Relaxed structures from a DFT study of anatase TiO2 with 1 Zr for Ti in 8 formula units; stress-free

They can include metastable forms, forms that only their symmetry keeps from distorting, and reference structures, such as a clean host or a free molecule. Many lattices were held, and may come from another functional. Learned potentials proposed many of the starting structures, and made any amorphous part.

A crystal, started in the anatase structure (Ti7ZrO16), relaxed in PBEsol with the lattice free:
{"group": "P-42m", "cell": {"a": 5.368, "c": 9.721}, "sites": [["O", "2g", 0, 0, 0.2822], ["O", "2h", 0.5, 0.5, 0.2865], ["O", "4m", 0, 0.5, 0.203], ["O", "4n", 0.251, 0.251, 0.96], ["O", "4n", 0.2593, 0.2593, 0.5526], ["Ti", "1b", 0.5, 0.5, 0.5], ["Ti", "2e", 0, 0.5, 0], ["Ti", "4n", 0.2527, 0.2527, 0.7575], ["Zr", "1c", 0, 0, 0.5]]}

A crystal, started in the anatase structure (Ti7ZrO16), relaxed in r2SCAN+rVV10 with the lattice free:
{"group": "P-42m", "cell": {"a": 5.376, "c": 9.701}, "sites": [["O", "2g", 0, 0, 0.2814], ["O", "2h", 0.5, 0.5, 0.2858], ["O", "4m", 0, 0.5, 0.2034], ["O", "4n", 0.2511, 0.2511, 0.9604], ["O", "4n", 0.2594, 0.2594, 0.5522], ["Ti", "1b", 0.5, 0.5, 0.5], ["Ti", "2e", 0, 0.5, 0], ["Ti", "4n", 0.2528, 0.2528, 0.7576], ["Zr", "1c", 0, 0, 0.5]]}

A crystal, started in the anatase structure (Ti7ZrO16), relaxed in LDA with the lattice free:
{"group": "P-42m", "cell": {"a": 5.329, "c": 9.634}, "sites": [["O", "2g", 0, 0, 0.2815], ["O", "2h", 0.5, 0.5, 0.2862], ["O", "4m", 0, 0.5, 0.2033], ["O", "4n", 0.2511, 0.2511, 0.9605], ["O", "4n", 0.2594, 0.2594, 0.5526], ["Ti", "1b", 0.5, 0.5, 0.5], ["Ti", "2e", 0, 0.5, 0], ["Ti", "4n", 0.2527, 0.2527, 0.7577], ["Zr", "1c", 0, 0, 0.5]]}
